Relaxed structures from a DFT study of hexafluoroacetylacetone (enol) adsorbed on hydroxylated monoclinic HfO2(-111), with 2.3 terminal OH and 2.3 bridging OH per nm²

They can include metastable forms and reference structures, such as a clean host or a free molecule. Learned potentials proposed many of the starting structures, and made any amorphous part.

A slab (C5F6H14Hf36O80), relaxed in r2SCAN+rVV10 with the first 45 atoms held:
141
Lattice="11.8704 0 0 -4.9449 11.0328 0 0 0 32" pbc="T T F"
H 5.751 0.775 5.004
H 0.148 4.439 5
H 6.411 8.122 5.001
O 6.536 0.742 5.556
O 0.933 4.409 5.553
O 7.196 8.091 5.554
H 7.313 2.317 5.789
H 1.708 5.995 5.787
H -3.897 9.674 5.787
O 7.827 3.063 6.194
O 2.221 6.74 6.193
O -3.384 10.418 6.194
O 10.59 0.437 6.717
O 4.985 4.115 6.717
O -0.62 7.793 6.717
O 4.18 0.523 6.891
O -1.425 4.201 6.891
O 4.84 7.878 6.891
O 1.743 1.992 7.309
Hf 9.5 2.307 7.263
O 8.008 5.67 7.308
Hf 3.895 5.984 7.263
O 2.403 9.348 7.307
Hf -1.71 9.662 7.263
Hf 6.26 0.164 7.485
O 8.253 0.694 7.528
Hf 3.756 2.563 7.468
Hf 0.655 3.841 7.484
O 2.648 4.372 7.528
Hf -1.849 6.241 7.467
Hf 6.92 7.519 7.484
O -2.957 8.05 7.527
Hf 4.416 9.918 7.467
Hf 0.508 0.409 7.787
Hf 6.774 4.087 7.787
Hf 1.168 7.764 7.787
O 5.817 2.115 8.188
O 0.213 5.793 8.187
O 6.478 9.47 8.187
O -0.555 2.245 8.378
O 5.71 5.923 8.378
O 0.104 9.6 8.378
O 8.502 3.201 8.729
O 2.897 6.879 8.728
O -2.708 10.556 8.728
O 3.703 2.78 9.43
O -1.91 6.456 9.438
O 4.365 10.118 9.438
O 6.617 0.143 9.783
O 1.005 3.835 9.784
O 7.282 7.512 9.807
O 0.206 0.29 9.946
O 6.472 3.983 9.942
O 0.862 7.657 9.939
Hf 5.492 1.978 10.292
Hf -0.128 5.665 10.313
Hf 6.152 9.334 10.306
Hf -0.266 2.282 10.537
Hf 0.392 9.634 10.543
O 4.22 0.417 10.591
O -1.388 4.087 10.599
Hf 6.002 5.967 10.558
O 4.884 7.769 10.615
O 9.63 1.67 10.679
Hf 8.511 3.484 10.745
O 4.031 5.367 10.698
Hf 2.903 7.175 10.749
O -1.589 9.04 10.692
Hf -2.696 10.86 10.745
Hf 8.367 0.107 10.992
Hf 2.752 3.804 10.978
Hf -2.824 7.46 11.02
O 1.772 1.809 11.33
O 8.034 5.467 11.363
O 2.426 9.147 11.355
O 7.233 1.938 11.494
O 1.631 5.636 11.505
O -3.97 9.3 11.551
O 4.542 3 11.84
O -1.071 6.658 11.875
O 5.206 10.327 11.875
O -0.266 2.562 12.559
O 6.026 6.281 12.61
O 0.39 9.931 12.564
O 8.797 3.503 12.885
O 3.203 7.212 12.919
O -2.405 10.927 12.89
O 2.421 3.667 13.074
O -3.176 7.323 13.149
O 3.085 11.015 13.09
Hf 1.474 1.704 13.493
Hf 7.76 5.321 13.485
Hf 2.112 9.047 13.506
O 5.597 1.411 13.74
Hf -3.603 9.317 13.746
Hf 7.587 1.926 13.789
Hf 4.491 3.223 13.801
O -0.009 5.075 13.782
Hf 1.978 5.609 13.806
O 0.248 0.11 13.942
Hf -1.116 6.872 13.915
O 6.277 8.755 13.856
Hf 5.147 10.576 13.855
Hf -1.262 3.453 14.032
O 6.508 3.771 13.953
Hf 4.972 7.172 14.038
O 0.898 7.461 13.991
Hf -0.607 10.856 14.023
O -1.567 9 14.339
O 9.661 1.581 14.381
O 4.067 5.257 14.363
O 9.504 5.236 14.538
O 3.261 1.681 14.568
O 3.897 9.012 14.562
O 0.417 2.704 15.095
O 1.057 10.081 15.098
O 6.651 6.295 15.18
H 0.934 3.449 15.502
H 1.578 10.825 15.501
O 7.315 1.348 15.723
O 1.741 4.991 15.724
O -3.773 8.979 15.822
O -1.384 7.095 16.166
H -1.553 8.048 16.234
H 8.105 1.301 16.268
H 2.531 4.957 16.269
F 5.58 10.725 16.298
H -2.233 6.659 16.395
C 6.751 6.415 16.548
C 7.09 8.902 16.636
F 5.852 4.188 16.749
O 8.061 5.982 16.936
C 6.426 7.799 17.043
F 4.489 5.84 17.105
C 6.585 10.245 17.148
F 0.599 0.142 17.166
C 5.767 5.423 17.235
H 5.642 7.911 17.779
H 8.109 6.064 17.898
F 6.011 10.19 18.35
F 6.021 5.362 18.561

A slab (C5F6H14Hf36O80), relaxed in r2SCAN+rVV10 with the first 45 atoms held:
141
Lattice="11.8704 0 0 -4.9449 11.0328 0 0 0 32" pbc="T T F"
H 5.751 0.775 5.004
H 0.148 4.439 5
H 6.411 8.122 5.001
O 6.536 0.742 5.556
O 0.933 4.409 5.553
O 7.196 8.091 5.554
H 7.313 2.317 5.789
H 1.708 5.995 5.787
H -3.897 9.674 5.787
O 7.827 3.063 6.194
O 2.221 6.74 6.193
O -3.384 10.418 6.194
O 10.59 0.437 6.717
O 4.985 4.115 6.717
O -0.62 7.793 6.717
O 4.18 0.523 6.891
O -1.425 4.201 6.891
O 4.84 7.878 6.891
O 1.743 1.992 7.309
Hf 9.5 2.307 7.263
O 8.008 5.67 7.308
Hf 3.895 5.984 7.263
O 2.403 9.348 7.307
Hf -1.71 9.662 7.263
Hf 6.26 0.164 7.485
O 8.253 0.694 7.528
Hf 3.756 2.563 7.468
Hf 0.655 3.841 7.484
O 2.648 4.372 7.528
Hf -1.849 6.241 7.467
Hf 6.92 7.519 7.484
O -2.957 8.05 7.527
Hf 4.416 9.918 7.467
Hf 0.508 0.409 7.787
Hf 6.774 4.087 7.787
Hf 1.168 7.764 7.787
O 5.817 2.115 8.188
O 0.213 5.793 8.187
O 6.478 9.47 8.187
O -0.555 2.245 8.378
O 5.71 5.923 8.378
O 0.104 9.6 8.378
O 8.502 3.201 8.729
O 2.897 6.879 8.728
O -2.708 10.556 8.728
O 3.698 2.767 9.434
O -1.9 6.444 9.431
O 4.357 10.114 9.439
O 6.615 0.141 9.793
O 1.011 3.827 9.784
O 7.269 7.521 9.803
O 0.207 0.294 9.941
O 6.466 3.978 9.943
O 0.863 7.654 9.938
Hf 5.497 1.981 10.294
Hf -0.107 5.651 10.294
Hf 6.134 9.338 10.307
Hf -0.268 2.277 10.542
Hf 0.389 9.629 10.548
O 4.227 0.412 10.607
O -1.379 4.089 10.606
Hf 5.993 5.963 10.584
O 4.879 7.767 10.623
O 9.629 1.673 10.671
Hf 8.512 3.486 10.741
O 4.022 5.359 10.686
O -1.596 9.036 10.665
Hf -2.688 10.863 10.738
Hf 2.909 7.168 10.762
Hf 8.367 0.116 10.998
Hf 2.758 3.798 10.983
Hf -2.843 7.462 10.97
O 1.774 1.798 11.344
O 8.05 5.47 11.319
O 2.412 9.142 11.368
O 7.236 1.951 11.498
O 1.634 5.631 11.502
O -3.971 9.315 11.537
O 4.548 2.999 11.845
O -1.054 6.68 11.844
O 5.209 10.344 11.871
O -0.276 2.547 12.564
O 6.004 6.218 12.611
O 0.324 9.856 12.591
O 8.806 3.512 12.901
O -2.391 10.879 12.896
O 3.202 7.189 12.967
O 2.417 3.655 13.077
O -3.177 7.331 13.07
O 3.068 11.029 13.072
Hf 1.475 1.696 13.494
Hf 7.748 5.33 13.453
Hf 2.108 9.03 13.504
O 5.585 1.365 13.745
O -0.006 5.071 13.726
Hf -3.645 9.305 13.682
Hf 7.585 1.913 13.807
Hf 4.492 3.203 13.809
Hf 1.992 5.599 13.816
Hf -1.118 6.873 13.809
O 6.283 8.715 13.81
O 0.251 0.104 13.917
Hf 5.152 10.591 13.862
Hf -1.256 3.472 14.029
O 6.516 3.74 14.005
O 0.876 7.449 14.013
Hf -0.615 10.823 14.058
Hf 4.988 7.144 14.182
O 9.663 1.579 14.404
O 4.068 5.193 14.389
O -1.696 8.919 14.492
O 3.881 9.074 14.502
O 3.254 1.652 14.573
O -2.328 5.319 14.556
O 0.426 2.723 15.078
O 6.811 6.287 15.052
O 1.047 10.051 15.107
H 0.94 3.457 15.503
H 1.571 10.794 15.513
O 7.314 1.296 15.73
O 1.699 5.036 15.74
H 6.697 5.739 15.835
O -3.962 9.318 15.968
H 5.046 9.208 16.155
O 5.681 9.97 16.218
H 8.103 1.236 16.274
H 2.461 5.051 16.325
O 4.811 7.476 16.307
H -3.22 8.898 16.426
C 6.79 9.517 16.92
F 0.56 0.747 17.112
C 5.581 7.396 17.357
F 5.758 5.05 17.496
C 6.525 8.288 17.721
C -4.605 10.677 17.818
C 5.342 6.15 18.191
F 4.041 5.97 18.441
F -3.452 10.329 18.429
H 7.088 8.146 18.631
F 6.363 10.947 18.763
F 5.997 6.148 19.354

A slab (C5F6H14Hf36O80), relaxed in r2SCAN+rVV10 with the first 45 atoms held:
141
Lattice="11.8704 0 0 -4.9449 11.0328 0 0 0 32" pbc="T T F"
H 5.751 0.775 5.004
H 0.148 4.439 5
H 6.411 8.122 5.001
O 6.536 0.742 5.556
O 0.933 4.409 5.553
O 7.196 8.091 5.554
H 7.313 2.317 5.789
H 1.708 5.995 5.787
H -3.897 9.674 5.787
O 7.827 3.063 6.194
O 2.221 6.74 6.193
O -3.384 10.418 6.194
O 10.59 0.437 6.717
O 4.985 4.115 6.717
O -0.62 7.793 6.717
O 4.18 0.523 6.891
O -1.425 4.201 6.891
O 4.84 7.878 6.891
O 1.743 1.992 7.309
Hf 9.5 2.307 7.263
O 8.008 5.67 7.308
Hf 3.895 5.984 7.263
O 2.403 9.348 7.307
Hf -1.71 9.662 7.263
Hf 6.26 0.164 7.485
O 8.253 0.694 7.528
Hf 3.756 2.563 7.468
Hf 0.655 3.841 7.484
O 2.648 4.372 7.528
Hf -1.849 6.241 7.467
Hf 6.92 7.519 7.484
O -2.957 8.05 7.527
Hf 4.416 9.918 7.467
Hf 0.508 0.409 7.787
Hf 6.774 4.087 7.787
Hf 1.168 7.764 7.787
O 5.817 2.115 8.188
O 0.213 5.793 8.187
O 6.478 9.47 8.187
O -0.555 2.245 8.378
O 5.71 5.923 8.378
O 0.104 9.6 8.378
O 8.502 3.201 8.729
O 2.897 6.879 8.728
O -2.708 10.556 8.728
O 3.701 2.755 9.437
O -1.908 6.46 9.434
O 4.354 10.102 9.427
O 6.613 0.155 9.8
O 1.006 3.821 9.783
O 7.274 7.506 9.793
O 0.206 0.303 9.943
O 6.478 3.974 9.943
O 0.852 7.652 9.934
Hf 5.49 1.98 10.298
Hf -0.12 5.659 10.292
Hf 6.154 9.329 10.298
Hf 5.995 5.955 10.543
O 4.231 0.413 10.631
Hf -0.27 2.284 10.57
O -1.39 4.097 10.588
O 4.885 7.756 10.629
Hf 0.386 9.635 10.565
O 9.622 1.685 10.683
Hf 8.523 3.508 10.748
O 4.017 5.346 10.652
Hf 2.9 7.15 10.742
O -1.582 9.041 10.682
Hf -2.698 10.853 10.755
Hf 8.382 0.105 10.97
Hf 2.748 3.798 10.981
Hf -2.849 7.482 10.994
O 8.043 5.489 11.35
O 2.408 9.124 11.332
O 1.777 1.793 11.354
O 7.244 1.959 11.538
O 1.613 5.619 11.493
O -3.967 9.319 11.512
O 4.564 3.018 11.847
O 5.202 10.326 11.822
O -1.059 6.684 11.859
O -0.257 2.622 12.581
O 5.978 6.161 12.583
O 0.352 9.874 12.637
O 8.805 3.567 12.922
O 3.18 7.131 12.892
O -2.365 10.879 12.944
O 3.053 10.964 13.03
O 2.433 3.683 13.072
O -3.176 7.373 13.101
Hf 1.448 1.708 13.49
Hf 7.746 5.353 13.494
Hf 2.14 8.994 13.451
Hf 7.605 1.887 13.72
O 5.596 1.384 13.753
Hf 4.501 3.222 13.807
O -0.034 5.087 13.802
Hf 1.964 5.589 13.825
Hf -1.115 6.915 13.824
O 6.28 8.709 13.754
Hf -3.628 9.318 13.816
Hf 5.136 10.553 13.808
O 0.23 0.109 13.884
Hf 4.996 7.119 14.032
O 0.898 7.455 14.034
O 9.685 1.52 14.144
Hf -1.302 3.485 14.122
O 6.543 3.733 14.062
Hf -0.606 10.851 14.103
O 4.066 5.234 14.436
O 3.911 8.929 14.434
O 3.251 1.703 14.535
O -1.589 8.951 14.522
O -2.361 5.415 14.582
O 0.425 2.688 15.101
O 6.708 6.348 15.099
O 1.321 10.116 15.135
H 0.934 3.418 15.535
O 7.549 0.995 15.636
H 7.169 7.068 15.562
O 1.723 5.01 15.76
O 7.736 9.143 15.84
O 9.376 3.19 16.078
C 2.034 10.889 16.111
H 8.946 2.329 16.249
O 5.3 10.385 16.187
H 2.535 4.966 16.271
H 6.207 9.94 16.286
F 4.727 0.663 16.422
H 8.862 3.901 16.475
H -3.416 9.2 16.477
F 5.056 7.555 16.887
C 4.308 9.787 16.918
C 2.987 9.983 16.893
C 5.846 0.238 17.124
H 2.458 9.3 17.543
C 4.825 8.622 17.723
F 6.181 1.237 17.93
F 0.47 10.252 17.874
F 6 8.896 18.307
F 3.99 8.19 18.662

A slab (C5F6H14Hf36O80), relaxed in r2SCAN+rVV10 with the first 45 atoms held:
141
Lattice="11.8704 0 0 -4.9449 11.0328 0 0 0 32" pbc="T T F"
H 5.751 0.775 5.004
H 0.148 4.439 5
H 6.411 8.122 5.001
O 6.536 0.742 5.556
O 0.933 4.409 5.553
O 7.196 8.091 5.554
H 7.313 2.317 5.789
H 1.708 5.995 5.787
H -3.897 9.674 5.787
O 7.827 3.063 6.194
O 2.221 6.74 6.193
O -3.384 10.418 6.194
O 10.59 0.437 6.717
O 4.985 4.115 6.717
O -0.62 7.793 6.717
O 4.18 0.523 6.891
O -1.425 4.201 6.891
O 4.84 7.878 6.891
O 1.743 1.992 7.309
Hf 9.5 2.307 7.263
O 8.008 5.67 7.308
Hf 3.895 5.984 7.263
O 2.403 9.348 7.307
Hf -1.71 9.662 7.263
Hf 6.26 0.164 7.485
O 8.253 0.694 7.528
Hf 3.756 2.563 7.468
Hf 0.655 3.841 7.484
O 2.648 4.372 7.528
Hf -1.849 6.241 7.467
Hf 6.92 7.519 7.484
O -2.957 8.05 7.527
Hf 4.416 9.918 7.467
Hf 0.508 0.409 7.787
Hf 6.774 4.087 7.787
Hf 1.168 7.764 7.787
O 5.817 2.115 8.188
O 0.213 5.793 8.187
O 6.478 9.47 8.187
O -0.555 2.245 8.378
O 5.71 5.923 8.378
O 0.104 9.6 8.378
O 8.502 3.201 8.729
O 2.897 6.879 8.728
O -2.708 10.556 8.728
O 3.701 2.771 9.441
O -1.904 6.446 9.431
O 4.362 10.123 9.431
O 6.61 0.166 9.804
O 1.016 3.821 9.798
O 7.276 7.506 9.779
O 0.201 0.298 9.938
O 6.47 3.972 9.944
O 0.863 7.657 9.943
Hf 5.471 1.988 10.313
Hf -0.104 5.657 10.293
Hf 6.157 9.329 10.292
Hf -0.269 2.277 10.545
Hf 5.997 5.957 10.542
O 4.216 0.41 10.602
O -1.379 4.092 10.595
O 4.881 7.769 10.594
Hf 0.388 9.645 10.583
O 9.615 1.682 10.673
Hf 8.522 3.511 10.736
O 4.027 5.35 10.693
Hf 2.906 7.169 10.745
O -1.58 9.036 10.692
Hf -2.696 10.845 10.76
Hf 8.365 0.107 10.972
Hf 2.77 3.785 11.013
Hf -2.847 7.475 10.976
O 8.038 5.478 11.338
O 2.431 9.151 11.333
O 1.755 1.785 11.362
O 7.24 1.96 11.537
O 1.634 5.63 11.505
O -3.974 9.305 11.501
O -1.056 6.676 11.839
O 5.206 10.352 11.843
O 4.535 2.943 11.896
O -0.317 2.525 12.581
O 6 6.262 12.559
O 0.406 9.954 12.618
O 8.838 3.541 12.893
O 3.195 7.216 12.905
O -2.395 10.86 12.944
O 2.407 3.67 13.092
O -3.181 7.335 13.069
O 3.079 11.01 13.078
Hf 1.449 1.67 13.491
Hf 7.737 5.38 13.489
Hf 2.135 9.029 13.477
Hf 7.609 1.964 13.672
O -0.018 5.054 13.737
O 6.263 8.748 13.74
O 6.503 3.797 13.838
Hf 1.982 5.606 13.794
Hf -1.116 6.888 13.802
Hf -3.608 9.274 13.804
Hf 5.154 10.552 13.806
O 5.671 1.382 13.942
Hf 4.483 3.232 13.913
O 0.232 0.089 14.014
Hf 5.006 7.154 14.029
O 0.904 7.438 14.001
Hf -1.261 3.479 14.052
Hf -0.618 10.857 14.172
O 9.581 1.539 14.418
O 4.046 5.275 14.38
O -1.534 8.885 14.388
O 3.214 1.678 14.488
O -2.348 5.342 14.572
O 3.93 9.008 14.567
O 0.4 2.702 15.11
O 6.677 6.374 15.089
O 1.155 9.975 15.109
H 0.923 3.447 15.504
H 7.197 7.121 15.494
O 1.691 5.025 15.728
O 7.973 8.654 15.717
O 7.574 2.454 15.878
H 0.979 9.414 15.869
H 6.68 2.725 16.182
O 4.96 3.024 16.164
H 2.472 5.051 16.287
H -3.118 8.613 16.276
O 3.99 0.033 16.356
H 7.972 1.845 16.508
C 3.496 0.592 17.35
C 4.378 2.942 17.279
F 4.163 5.297 17.528
C 3.645 1.903 17.834
F -3.645 10.914 17.844
F -2.073 9.428 18.029
C 4.607 4.192 18.155
C -2.371 10.721 18.208
F 5.925 4.344 18.357
H 3.192 2.1 18.793
F 4.01 4.141 19.351
F -2.273 10.98 19.521

A slab (C5F6H14Hf36O80), relaxed in r2SCAN+rVV10 with the first 45 atoms held:
141
Lattice="11.8704 0 0 -4.9449 11.0328 0 0 0 32" pbc="T T F"
H 5.751 0.775 5.004
H 0.148 4.439 5
H 6.411 8.122 5.001
O 6.536 0.742 5.556
O 0.933 4.409 5.553
O 7.196 8.091 5.554
H 7.313 2.317 5.789
H 1.708 5.995 5.787
H -3.897 9.674 5.787
O 7.827 3.063 6.194
O 2.221 6.74 6.193
O -3.384 10.418 6.194
O 10.59 0.437 6.717
O 4.985 4.115 6.717
O -0.62 7.793 6.717
O 4.18 0.523 6.891
O -1.425 4.201 6.891
O 4.84 7.878 6.891
O 1.743 1.992 7.309
Hf 9.5 2.307 7.263
O 8.008 5.67 7.308
Hf 3.895 5.984 7.263
O 2.403 9.348 7.307
Hf -1.71 9.662 7.263
Hf 6.26 0.164 7.485
O 8.253 0.694 7.528
Hf 3.756 2.563 7.468
Hf 0.655 3.841 7.484
O 2.648 4.372 7.528
Hf -1.849 6.241 7.467
Hf 6.92 7.519 7.484
O -2.957 8.05 7.527
Hf 4.416 9.918 7.467
Hf 0.508 0.409 7.787
Hf 6.774 4.087 7.787
Hf 1.168 7.764 7.787
O 5.817 2.115 8.188
O 0.213 5.793 8.187
O 6.478 9.47 8.187
O -0.555 2.245 8.378
O 5.71 5.923 8.378
O 0.104 9.6 8.378
O 8.502 3.201 8.729
O 2.897 6.879 8.728
O -2.708 10.556 8.728
O 3.701 2.769 9.433
O -1.906 6.44 9.431
O 4.358 10.119 9.443
O 6.622 0.146 9.799
O 1.01 3.822 9.779
O 7.266 7.52 9.806
O 0.209 0.294 9.944
O 6.468 3.979 9.943
O 0.861 7.653 9.936
Hf 5.502 1.98 10.295
Hf -0.108 5.647 10.29
Hf 6.125 9.346 10.322
Hf -0.267 2.275 10.546
Hf 0.392 9.635 10.538
O 4.224 0.417 10.592
O -1.378 4.088 10.613
Hf 5.99 5.965 10.585
O 4.876 7.766 10.628
O 9.63 1.677 10.677
Hf 8.512 3.487 10.741
O 4.022 5.356 10.684
O -1.596 9.037 10.667
Hf -2.688 10.864 10.738
Hf 2.905 7.164 10.758
Hf 8.381 0.112 11.02
Hf 2.757 3.793 10.981
Hf -2.845 7.464 10.967
O 1.772 1.799 11.346
O 8.043 5.472 11.329
O 2.414 9.141 11.36
O 7.24 1.956 11.507
O 1.628 5.62 11.493
O -3.971 9.31 11.542
O 4.551 3.001 11.846
O -1.056 6.681 11.836
O 5.215 10.339 11.897
O -0.274 2.534 12.573
O 6.007 6.229 12.624
O 0.335 9.891 12.57
O 8.799 3.539 12.903
O 3.188 7.161 12.935
O -2.39 10.892 12.891
O 2.418 3.65 13.079
O -3.178 7.323 13.077
O 3.066 11.032 13.093
Hf 1.47 1.687 13.504
Hf 7.75 5.338 13.458
Hf 2.09 9.028 13.482
O -0.01 5.067 13.714
Hf -3.631 9.301 13.683
O 5.591 1.387 13.752
Hf 7.59 1.927 13.811
Hf 4.491 3.21 13.809
Hf 1.988 5.589 13.809
Hf -1.107 6.872 13.794
O 6.283 8.713 13.843
Hf 5.138 10.576 13.94
O 0.278 0.078 13.984
Hf -1.26 3.468 14.031
O 6.517 3.769 14.035
O 0.878 7.444 14.003
Hf -0.608 10.836 14.046
Hf 4.948 7.176 14.146
O 9.656 1.607 14.377
O 4.067 5.202 14.39
O -1.627 8.938 14.439
O 3.853 9.021 14.442
O 3.255 1.659 14.576
O -2.332 5.335 14.57
O 0.417 2.714 15.092
O 6.8 6.323 15.135
O 1.054 10.06 15.096
H 0.931 3.45 15.514
H 1.584 10.8 15.495
O 7.328 1.309 15.733
O 1.687 5.039 15.735
H 7.537 7.684 15.723
H 6.554 5.708 15.836
O 8.015 8.56 15.811
H -2.967 8.383 16.146
O 5.439 10.365 16.108
H 8.121 1.267 16.275
H 2.445 5.057 16.326
O 4.718 7.378 16.287
C 5.452 10.146 17.328
C 4.873 7.721 17.481
F 9.899 1.373 17.818
F 0.112 0.772 17.884
C 5.214 8.954 18.03
C 10.737 0.373 18.157
F 5.581 5.584 18.161
F 3.453 5.99 18.259
C 4.664 6.537 18.444
H 5.283 9.002 19.105
F 10.638 0.196 19.481
F 4.785 6.845 19.736

A slab (C5F6H14Hf36O80), relaxed in r2SCAN+rVV10 with the first 45 atoms held:
141
Lattice="11.8704 0 0 -4.9449 11.0328 0 0 0 32" pbc="T T F"
H 5.751 0.775 5.004
H 0.148 4.439 5
H 6.411 8.122 5.001
O 6.536 0.742 5.556
O 0.933 4.409 5.553
O 7.196 8.091 5.554
H 7.313 2.317 5.789
H 1.708 5.995 5.787
H -3.897 9.674 5.787
O 7.827 3.063 6.194
O 2.221 6.74 6.193
O -3.384 10.418 6.194
O 10.59 0.437 6.717
O 4.985 4.115 6.717
O -0.62 7.793 6.717
O 4.18 0.523 6.891
O -1.425 4.201 6.891
O 4.84 7.878 6.891
O 1.743 1.992 7.309
Hf 9.5 2.307 7.263
O 8.008 5.67 7.308
Hf 3.895 5.984 7.263
O 2.403 9.348 7.307
Hf -1.71 9.662 7.263
Hf 6.26 0.164 7.485
O 8.253 0.694 7.528
Hf 3.756 2.563 7.468
Hf 0.655 3.841 7.484
O 2.648 4.372 7.528
Hf -1.849 6.241 7.467
Hf 6.92 7.519 7.484
O -2.957 8.05 7.527
Hf 4.416 9.918 7.467
Hf 0.508 0.409 7.787
Hf 6.774 4.087 7.787
Hf 1.168 7.764 7.787
O 5.817 2.115 8.188
O 0.213 5.793 8.187
O 6.478 9.47 8.187
O -0.555 2.245 8.378
O 5.71 5.923 8.378
O 0.104 9.6 8.378
O 8.502 3.201 8.729
O 2.897 6.879 8.728
O -2.708 10.556 8.728
O 3.701 2.764 9.432
O -1.905 6.444 9.442
O 4.36 10.121 9.431
O 6.614 0.15 9.78
O 1.003 3.842 9.805
O 7.281 7.499 9.797
O 0.203 0.302 9.944
O 6.467 3.975 9.937
O 0.865 7.65 9.941
Hf 5.497 1.973 10.293
Hf -0.135 5.666 10.314
Hf 6.161 9.335 10.294
Hf 5.998 5.954 10.541
Hf 0.391 9.633 10.543
O 4.224 0.414 10.605
Hf -0.273 2.288 10.588
O -1.387 4.089 10.617
O 4.887 7.769 10.598
O 9.628 1.681 10.688
O 4.009 5.36 10.666
Hf 2.917 7.189 10.733
O -1.58 9.031 10.682
Hf -2.699 10.848 10.745
Hf 8.515 3.49 10.761
Hf 8.362 0.117 10.977
Hf 2.762 3.784 10.967
Hf -2.833 7.466 11.013
O 1.771 1.797 11.336
O 2.429 9.155 11.338
O 8.023 5.465 11.36
O 7.236 1.95 11.502
O 1.633 5.637 11.534
O -3.969 9.307 11.502
O 4.551 3.004 11.843
O 5.202 10.352 11.838
O -1.056 6.649 11.896
O -0.27 2.567 12.627
O 5.943 6.187 12.575
O 0.385 9.908 12.568
O 8.807 3.509 12.946
O 3.223 7.215 12.883
O -2.402 10.889 12.905
O 2.432 3.659 13.073
O -3.2 7.345 13.09
O 3.076 11.007 13.069
Hf 1.469 1.666 13.479
Hf 7.714 5.348 13.491
Hf 2.13 9.052 13.495
O 5.589 1.395 13.727
Hf 1.993 5.628 13.665
O 6.244 8.732 13.725
Hf 7.596 1.918 13.798
Hf 4.492 3.2 13.807
Hf -3.626 9.282 13.79
Hf 5.147 10.567 13.802
O 0.033 5.063 13.887
Hf -1.121 6.905 13.919
O 0.929 7.453 13.929
O 0.236 0.076 13.958
O 6.489 3.768 14.02
Hf 5.003 7.157 14.035
Hf -0.602 10.827 14.032
Hf -1.282 3.49 14.181
O 9.658 1.53 14.381
O 3.957 5.261 14.449
O -1.561 8.949 14.384
O -2.397 5.359 14.496
O 3.263 1.665 14.573
O 3.913 9.01 14.577
O 0.481 2.599 15.086
O 6.659 6.383 15.102
O 1.074 10.059 15.089
H 7.182 7.129 15.498
H 1.591 10.813 15.489
O 7.296 1.296 15.71
O 7.943 8.7 15.72
H 0.922 3.06 15.803
O 1.717 5.422 15.916
H 0.9 5.91 16.173
O -0.618 6.697 16.178
H 8.072 1.257 16.274
H -3.155 8.741 16.289
O -1.553 3.772 16.365
H 2.458 5.703 16.464
C -1.207 6.646 17.294
C 9.796 4.306 17.358
F -1.426 9.01 17.464
F 7.579 3.604 17.733
C -1.924 5.608 17.867
F 9.131 2.106 17.982
C -1.006 7.923 18.136
C 8.832 3.398 18.159
F 0.304 8.079 18.379
H -2.388 5.804 18.822
F -1.644 7.905 19.312
F 8.866 3.646 19.477

A slab (H12Hf36O78), relaxed in r2SCAN+rVV10 with the first 45 atoms held:
126
Lattice="11.8704 0 0 -4.9449 11.0328 0 0 0 28" pbc="T T F"
H 5.751 0.775 5.004
H 0.148 4.439 5
H 6.411 8.122 5.001
O 6.536 0.742 5.556
O 0.933 4.409 5.553
O 7.196 8.091 5.554
H 7.313 2.317 5.789
H 1.708 5.995 5.787
H -3.897 9.674 5.787
O 7.827 3.063 6.194
O 2.221 6.74 6.193
O -3.384 10.418 6.194
O 10.59 0.437 6.717
O 4.985 4.115 6.717
O -0.62 7.793 6.717
O 4.18 0.523 6.891
O -1.425 4.201 6.891
O 4.84 7.878 6.891
O 1.743 1.992 7.309
Hf 9.5 2.307 7.263
O 8.008 5.67 7.308
Hf 3.895 5.984 7.263
O 2.403 9.348 7.307
Hf -1.71 9.662 7.263
Hf 6.26 0.164 7.485
O 8.253 0.694 7.528
Hf 3.756 2.563 7.468
Hf 0.655 3.841 7.484
O 2.648 4.372 7.528
Hf -1.849 6.241 7.467
Hf 6.92 7.519 7.484
O -2.957 8.05 7.527
Hf 4.416 9.918 7.467
Hf 0.508 0.409 7.787
Hf 6.774 4.087 7.787
Hf 1.168 7.764 7.787
O 5.817 2.115 8.188
O 0.213 5.793 8.187
O 6.478 9.47 8.187
O -0.555 2.245 8.378
O 5.71 5.923 8.378
O 0.104 9.6 8.378
O 8.502 3.201 8.729
O 2.897 6.879 8.728
O -2.708 10.556 8.728
O 3.705 2.775 9.425
O -1.912 6.449 9.439
O 4.364 10.127 9.442
O 6.613 0.128 9.796
O 1.005 3.835 9.77
O 7.294 7.524 9.809
O 0.199 0.284 9.947
O 0.863 7.66 9.942
O 6.482 3.992 9.95
Hf 5.5 1.976 10.288
Hf -0.113 5.651 10.289
Hf 6.146 9.329 10.292
Hf -0.277 2.279 10.531
O 4.229 0.412 10.596
O -1.385 4.081 10.6
Hf 6.014 5.974 10.552
O 4.873 7.775 10.557
Hf 0.37 9.622 10.581
O 9.623 1.659 10.684
O 4.042 5.375 10.713
O -1.612 9.033 10.673
Hf -2.692 10.873 10.725
Hf 8.508 3.503 10.782
Hf 2.909 7.184 10.766
Hf 8.355 0.108 10.993
Hf 2.759 3.81 10.954
Hf -2.817 7.437 11.037
O 1.766 1.826 11.305
O 8.041 5.49 11.409
O 2.386 9.157 11.39
O 7.222 1.931 11.493
O 1.638 5.632 11.492
O -3.983 9.305 11.565
O 4.54 2.997 11.824
O -1.05 6.628 11.844
O 5.197 10.274 11.9
O -0.294 2.502 12.557
O 6.041 6.409 12.561
O 0.25 9.792 12.648
O -2.371 10.951 12.824
O 8.813 3.421 12.899
O 3.194 7.215 12.937
O 2.43 3.674 13.048
O 3.063 11.009 13.093
O -3.01 7.435 13.221
Hf 1.482 1.728 13.469
Hf 2.1 9.02 13.528
Hf 7.669 5.413 13.631
O 5.575 1.414 13.74
O 0.017 4.959 13.705
Hf -3.633 9.417 13.669
Hf 7.566 1.915 13.796
Hf 4.491 3.232 13.782
Hf 2.036 5.604 13.781
O 0.239 0.16 13.933
O 6.498 3.767 13.926
Hf -1.036 6.636 13.868
Hf 5.127 10.568 13.859
Hf -1.297 3.358 14.044
O 0.875 7.408 14.017
Hf 5.097 7.135 14.14
O 6.353 8.848 14.13
Hf -0.655 10.906 14.094
O 4.064 5.247 14.374
O 9.651 1.517 14.473
O 3.25 1.724 14.563
O 9.526 5.159 14.581
O 3.904 9.023 14.581
O -2.056 9.602 14.944
O 6.652 6.31 15.049
O 0.433 2.68 15.089
O 1.031 10.07 15.1
H 0.934 3.446 15.478
H 1.545 10.791 15.541
O 7.265 1.379 15.736
O 1.704 5.001 15.696
H -1.698 8.44 15.682
O -1.408 7.445 15.878
H 8.041 1.355 16.302
H 2.455 4.981 16.293
H -2.129 6.993 16.331
